Relaxed structures: Mg2TaN3

A uniaxial stress strained Mg2TaN3 along [010]. Positive strain is tensile. Indices refer to the conventional cell of the ordered crystal (C2/c). On the hexagonal axes of the simpler crystal in which Mg and Ta aren't told apart, [010] is of the type <10-10>. The atoms and the rest of the lattice relaxed, so that the only stress is the imposed one.

Mg2TaN3 (C2/c), relaxed in PBEsol (VASP):
{"group": "C2/c", "cell": {"a": 9.437, "b": 6.152, "c": 5.674, "beta": 117.23}, "sites": [["Mg", "8f", 0.1643, 0.0798, 0.5759], ["N", "4e", 0, 0.0986, 0.75], ["N", "8f", 0.1563, 0.4311, 0.5751], ["Ta", "4e", 0, 0.4114, 0.75]]}

Mg2TaN3 (C2/c), relaxed in mBEEF (VASP):
{"group": "C2/c", "cell": {"a": 9.43, "b": 6.138, "c": 5.658, "beta": 117.46}, "sites": [["Mg", "8f", 0.1642, 0.0803, 0.5765], ["N", "4e", 0, 0.0996, 0.75], ["N", "8f", 0.1561, 0.431, 0.5745], ["Ta", "4e", 0, 0.411, 0.75]]}

Mg2TaN3 (C2/c), -1.5% uniaxial strain along [010], relaxed in HSE06 (VASP):
{"group": "C2/c", "cell": {"a": 9.477, "b": 6.06, "c": 5.696, "beta": 117.01}, "sites": [["Mg", "8f", 0.1648, 0.0782, 0.5764], ["N", "4e", 0, 0.0967, 0.75], ["N", "8f", 0.1556, 0.4332, 0.5754], ["Ta", "4e", 0, 0.4115, 0.75]]}

Mg2TaN3 (C2/c), -1.5% uniaxial strain along [010], relaxed in PBEsol (VASP):
{"group": "C2/c", "cell": {"a": 9.462, "b": 6.059, "c": 5.698, "beta": 116.83}, "sites": [["Mg", "8f", 0.1648, 0.0778, 0.5767], ["N", "4e", 0, 0.0956, 0.75], ["N", "8f", 0.1562, 0.4329, 0.5756], ["Ta", "4e", 0, 0.4123, 0.75]]}

Mg2TaN3 (C2/c), -1.5% uniaxial strain along [010], relaxed in r2SCAN (VASP):
{"group": "C2/c", "cell": {"a": 9.483, "b": 6.064, "c": 5.706, "beta": 117.05}, "sites": [["Mg", "8f", 0.1648, 0.0782, 0.5766], ["N", "4e", 0, 0.0955, 0.75], ["N", "8f", 0.1565, 0.4325, 0.5757], ["Ta", "4e", 0, 0.4116, 0.75]]}

Mg2TaN3 (C2/c), -1.5% uniaxial strain along [010], relaxed in mBEEF (VASP):
{"group": "C2/c", "cell": {"a": 9.457, "b": 6.045, "c": 5.682, "beta": 117.11}, "sites": [["Mg", "8f", 0.1648, 0.0786, 0.5772], ["N", "4e", 0, 0.0966, 0.75], ["N", "8f", 0.1561, 0.4327, 0.575], ["Ta", "4e", 0, 0.4117, 0.75]]}

Mg2TaN3 (C2/c), -0.75% uniaxial strain along [010], relaxed in HSE06 (VASP):
{"group": "C2/c", "cell": {"a": 9.464, "b": 6.107, "c": 5.684, "beta": 117.2}, "sites": [["Mg", "8f", 0.1645, 0.0791, 0.576], ["N", "4e", 0, 0.0981, 0.75], ["N", "8f", 0.1556, 0.4323, 0.5751], ["Ta", "4e", 0, 0.4111, 0.75]]}

Mg2TaN3 (C2/c), -0.75% uniaxial strain along [010], relaxed in PBEsol (VASP):
{"group": "C2/c", "cell": {"a": 9.45, "b": 6.105, "c": 5.686, "beta": 117.04}, "sites": [["Mg", "8f", 0.1646, 0.0789, 0.5763], ["N", "4e", 0, 0.0971, 0.75], ["N", "8f", 0.1562, 0.432, 0.5754], ["Ta", "4e", 0, 0.4118, 0.75]]}

Mg2TaN3 (C2/c), -0.75% uniaxial strain along [010], relaxed in r2SCAN (VASP):
{"group": "C2/c", "cell": {"a": 9.47, "b": 6.11, "c": 5.694, "beta": 117.25}, "sites": [["Mg", "8f", 0.1645, 0.0791, 0.5762], ["N", "4e", 0, 0.097, 0.75], ["N", "8f", 0.1565, 0.4316, 0.5755], ["Ta", "4e", 0, 0.4111, 0.75]]}

Mg2TaN3 (C2/c), -0.75% uniaxial strain along [010], relaxed in mBEEF (VASP):
{"group": "C2/c", "cell": {"a": 9.444, "b": 6.092, "c": 5.67, "beta": 117.29}, "sites": [["Mg", "8f", 0.1645, 0.0795, 0.5768], ["N", "4e", 0, 0.0981, 0.75], ["N", "8f", 0.1561, 0.4318, 0.5748], ["Ta", "4e", 0, 0.4114, 0.75]]}

Mg2TaN3 (C2/c), +0.75% uniaxial strain along [010], relaxed in HSE06 (VASP):
{"group": "C2/c", "cell": {"a": 9.435, "b": 6.199, "c": 5.66, "beta": 117.53}, "sites": [["Mg", "8f", 0.1639, 0.0808, 0.5753], ["N", "4e", 0, 0.101, 0.75], ["N", "8f", 0.1556, 0.4307, 0.5746], ["Ta", "4e", 0, 0.4104, 0.75]]}

Mg2TaN3 (C2/c), +0.75% uniaxial strain along [010], relaxed in PBEsol (VASP):
{"group": "C2/c", "cell": {"a": 9.424, "b": 6.198, "c": 5.662, "beta": 117.42}, "sites": [["Mg", "8f", 0.164, 0.0807, 0.5756], ["N", "4e", 0, 0.1, 0.75], ["N", "8f", 0.1563, 0.4302, 0.5749], ["Ta", "4e", 0, 0.411, 0.75]]}

Mg2TaN3 (C2/c), +0.75% uniaxial strain along [010], relaxed in r2SCAN (VASP):
{"group": "C2/c", "cell": {"a": 9.443, "b": 6.202, "c": 5.671, "beta": 117.59}, "sites": [["Mg", "8f", 0.164, 0.0808, 0.5756], ["N", "4e", 0, 0.0998, 0.75], ["N", "8f", 0.1565, 0.4299, 0.575], ["Ta", "4e", 0, 0.4104, 0.75]]}

Mg2TaN3 (C2/c), +0.75% uniaxial strain along [010], relaxed in mBEEF (VASP):
{"group": "C2/c", "cell": {"a": 9.415, "b": 6.184, "c": 5.647, "beta": 117.61}, "sites": [["Mg", "8f", 0.164, 0.081, 0.5762], ["N", "4e", 0, 0.101, 0.75], ["N", "8f", 0.1561, 0.4302, 0.5742], ["Ta", "4e", 0, 0.4107, 0.75]]}

Mg2TaN3 (C2/c), +1.5% uniaxial strain along [010], relaxed in HSE06 (VASP):
{"group": "C2/c", "cell": {"a": 9.42, "b": 6.245, "c": 5.648, "beta": 117.68}, "sites": [["Mg", "8f", 0.1637, 0.0815, 0.5749], ["N", "4e", 0, 0.1024, 0.75], ["N", "8f", 0.1556, 0.43, 0.5742], ["Ta", "4e", 0, 0.4101, 0.75]]}

Mg2TaN3 (C2/c), +1.5% uniaxial strain along [010], relaxed in PBEsol (VASP):
{"group": "C2/c", "cell": {"a": 9.409, "b": 6.244, "c": 5.65, "beta": 117.59}, "sites": [["Mg", "8f", 0.1637, 0.0815, 0.5753], ["N", "4e", 0, 0.1014, 0.75], ["N", "8f", 0.1563, 0.4295, 0.5746], ["Ta", "4e", 0, 0.4107, 0.75]]}

Mg2TaN3 (C2/c), +1.5% uniaxial strain along [010], relaxed in r2SCAN (VASP):
{"group": "C2/c", "cell": {"a": 9.428, "b": 6.248, "c": 5.659, "beta": 117.74}, "sites": [["Mg", "8f", 0.1637, 0.0815, 0.5752], ["N", "4e", 0, 0.1012, 0.75], ["N", "8f", 0.1565, 0.4292, 0.5747], ["Ta", "4e", 0, 0.41, 0.75]]}

Mg2TaN3 (C2/c), +1.5% uniaxial strain along [010], relaxed in mBEEF (VASP):
{"group": "C2/c", "cell": {"a": 9.4, "b": 6.23, "c": 5.635, "beta": 117.75}, "sites": [["Mg", "8f", 0.1637, 0.0817, 0.5759], ["N", "4e", 0, 0.1025, 0.75], ["N", "8f", 0.1562, 0.4295, 0.5739], ["Ta", "4e", 0, 0.4104, 0.75]]}

Mg2TaN3 (C2/c), +1.5% uniaxial strain along [010], other dimensions held, relaxed in HSE06 (VASP):
{"group": "C2/c", "cell": {"a": 9.45, "b": 6.245, "c": 5.672, "beta": 117.37}, "sites": [["Mg", "8f", 0.1638, 0.0808, 0.5752], ["N", "4e", 0, 0.1025, 0.75], ["N", "8f", 0.1552, 0.431, 0.5736], ["Ta", "4e", 0, 0.4104, 0.75]]}

Mg2TaN3 (C2/c), +1.5% uniaxial strain along [010], other dimensions held, relaxed in PBEsol (VASP):
{"group": "C2/c", "cell": {"a": 9.436, "b": 6.244, "c": 5.674, "beta": 117.23}, "sites": [["Mg", "8f", 0.1639, 0.0807, 0.5755], ["N", "4e", 0, 0.1015, 0.75], ["N", "8f", 0.1558, 0.4305, 0.5739], ["Ta", "4e", 0, 0.4111, 0.75]]}

Mg2TaN3 (C2/c), +1.5% uniaxial strain along [010], other dimensions held, relaxed in r2SCAN (VASP):
{"group": "C2/c", "cell": {"a": 9.457, "b": 6.248, "c": 5.683, "beta": 117.43}, "sites": [["Mg", "8f", 0.1639, 0.0808, 0.5755], ["N", "4e", 0, 0.1013, 0.75], ["N", "8f", 0.1561, 0.4302, 0.574], ["Ta", "4e", 0, 0.4104, 0.75]]}

Mg2TaN3 (C2/c), +1.5% uniaxial strain along [010], other dimensions held, relaxed in mBEEF (VASP):
{"group": "C2/c", "cell": {"a": 9.43, "b": 6.23, "c": 5.658, "beta": 117.46}, "sites": [["Mg", "8f", 0.1639, 0.0811, 0.5762], ["N", "4e", 0, 0.1025, 0.75], ["N", "8f", 0.1557, 0.4305, 0.5733], ["Ta", "4e", 0, 0.4108, 0.75]]}
